Relaxed surfaces of HgCuZn14 (P-6m2)

Miller indices refer to the conventional cell with roughly a = 5.3 Å, c = 9.5 Å. A slab's termination, or an adsorbate's site, needn't be the most stable one. Unless it was free, the lattice is the bulk crystal's, which may come from another functional.

A (0001) slab (2 Cu, 2 Hg and 28 Zn atoms), relaxed in r2SCAN+rVV10 with the first 16 atoms held:
32
Lattice="5.4216 0 0 -2.7108 4.6953 0 0 0 29.7248" pbc="T T F"
Zn 1.368 0.79 11.414
Zn 4.054 0.79 11.414
Zn 2.711 3.116 11.414
Zn 0 3.13 11.535
Hg 0 0 13.753
Zn 2.711 0.005 13.753
Zn 1.359 2.345 13.753
Zn 4.062 2.345 13.753
Zn 0 3.13 15.972
Zn 1.368 0.79 16.092
Zn 4.054 0.79 16.092
Zn 2.711 3.116 16.092
Cu 0 0 18.204
Zn -1.333 2.361 18.204
Zn 1.333 2.361 18.204
Zn 0 4.669 18.204
Zn 0 3.13 7.033
Zn 1.336 0.771 7.123
Zn 4.085 0.771 7.123
Zn 2.711 3.152 7.123
Zn -1.338 2.358 9.298
Zn 1.338 2.358 9.298
Zn 0 4.675 9.298
Cu 0 0 9.368
Zn 1.337 0.772 20.312
Zn 4.085 0.772 20.312
Zn 2.711 3.152 20.312
Zn 0 3.13 20.403
Zn 2.711 0.003 22.585
Zn 1.358 2.346 22.585
Zn 4.064 2.346 22.585
Hg 0 0 23.044
